Relaxed structures: CdSe/Cd0.625Mg0.375Se0.6875Te0.3125 on Zn0.125Cd0.875Se(001)

Each layer is strained to the substrate's lattice, and an alloy is one quasirandom cell.

Bulk Cd0.625Mg0.375Se0.6875Te0.3125, strained in its (001) plane (10 Cd, 6 Mg, 11 Se and 5 Te atoms), relaxed in r2SCAN+rVV10:
32
Lattice="8.5659 0 0 0 8.5659 0 0 0 12.7215" pbc="T T T"
Mg 8.563 0 0.795
Mg 0 4.282 0.824
Cd 4.294 0.06 0.854
Mg 4.283 4.171 0.937
Se 2.085 0.042 2.333
Se 6.492 0.041 2.328
Se 2.122 4.253 2.293
Se 6.444 4.251 2.293
Cd 2.205 6.416 3.826
Cd 6.368 6.425 3.805
Cd 2.127 2.168 3.939
Cd 6.438 2.155 3.919
Se 4.297 6.405 5.447
Se 4.295 2.18 5.476
Se 8.553 2.229 5.503
Te 8.557 6.374 5.516
Cd 4.284 8.565 6.982
Cd 0.002 0.119 7.064
Cd 4.363 4.306 7.097
Mg 8.448 4.165 7.157
Te 2.106 4.296 8.752
Se 6.462 4.286 8.758
Te 2.16 8.552 8.805
Te 6.408 8.553 8.803
Mg 6.566 6.282 10.367
Cd 2.14 2.16 10.545
Cd 6.429 2.228 10.459
Mg 2 6.4 10.504
Se 4.308 2.21 12.05
Te 4.315 6.347 11.973
Se 8.528 6.408 12.049
Se 8.543 2.157 12.093

A superlattice of the two layers (39 Cd, 9 Mg, 42 Se and 6 Te atoms), relaxed in r2SCAN:
96
Lattice="8.5659 0 0 0 8.5659 0 0 0 37.6521" pbc="T T T"
Cd 4.282 0 0.661
Cd 4.28 4.276 0.658
Cd 0.003 0.064 0.777
Cd 0.004 4.204 0.783
Se 2.177 0.016 2.282
Se 6.391 0.016 2.277
Se 2.179 4.271 2.284
Se 6.389 4.27 2.278
Cd 2.15 6.427 3.83
Cd 6.416 6.427 3.826
Cd 2.165 2.143 3.861
Cd 6.402 2.143 3.857
Se 0 2.143 5.391
Se 4.285 2.143 5.437
Se -0.001 6.426 5.381
Se 4.284 6.426 5.402
Cd 0 0 6.954
Cd 0 4.287 6.954
Cd 4.283 4.295 6.978
Cd 4.283 8.558 6.978
Se 2.136 0.002 8.525
Se 6.431 0.002 8.525
Se 2.136 4.287 8.526
Se 6.431 4.288 8.526
Cd 2.142 2.144 10.088
Cd 6.424 2.144 10.087
Cd 2.142 6.429 10.089
Cd 6.425 6.429 10.088
Se 0 2.141 11.647
Se 0 6.433 11.642
Se 4.284 6.43 11.649
Se 4.284 2.144 11.651
Cd 4.285 0.003 13.218
Cd 8.565 0.001 13.21
Cd 4.286 4.288 13.213
Cd 8.564 4.29 13.195
Se 2.132 4.296 14.758
Se 6.435 4.297 14.765
Se 2.137 8.561 14.773
Se 6.429 8.562 14.778
Cd 2.115 2.151 16.31
Cd 6.452 2.15 16.319
Cd 2.134 6.423 16.343
Cd 6.432 6.426 16.351
Se 4.279 2.201 17.834
Se 0.004 2.142 17.921
Se 0.004 6.432 17.937
Se 4.279 6.376 17.892
Cd 4.271 0.028 19.347
Mg 4.28 4.26 19.348
Mg 0.013 0.009 19.36
Mg 0.003 4.282 19.352
Se 6.468 0.033 20.828
Se 2.152 4.26 20.776
Se 6.414 4.26 20.763
Se 2.099 0.033 20.874
Cd 6.367 6.414 22.313
Cd 2.147 2.184 22.444
Cd 6.418 2.163 22.407
Cd 2.207 6.397 22.35
Se 4.3 2.185 24.004
Se 8.547 2.225 23.993
Se 4.303 6.4 23.972
Te 8.553 6.354 24.033
Cd 4.289 8.563 25.507
Cd 0.004 0.114 25.571
Cd 4.357 4.308 25.634
Mg 8.433 4.14 25.672
Te 2.087 4.3 27.277
Se 6.465 4.289 27.288
Te 2.158 8.556 27.329
Te 6.418 8.552 27.329
Mg 6.569 6.285 28.899
Cd 6.435 2.229 28.991
Mg 2 6.407 29.031
Cd 2.137 2.166 29.079
Te 4.317 6.339 30.498
Se 4.311 2.221 30.581
Se 8.542 2.161 30.636
Se 8.53 6.402 30.578
Mg 8.549 8.559 32.043
Cd 4.305 0.06 32.094
Mg 8.563 4.286 32.092
Mg 4.288 4.175 32.2
Se 2.083 0.033 33.55
Se 6.491 0.034 33.59
Se 2.124 4.243 33.557
Se 6.445 4.241 33.57
Cd 2.232 6.426 35.066
Cd 6.339 6.418 35.08
Cd 2.117 2.134 35.193
Cd 6.452 2.142 35.21
Se 4.279 2.136 36.733
Te 0.007 6.417 36.749
Se 4.28 6.424 36.737
Se 0.007 2.137 36.793
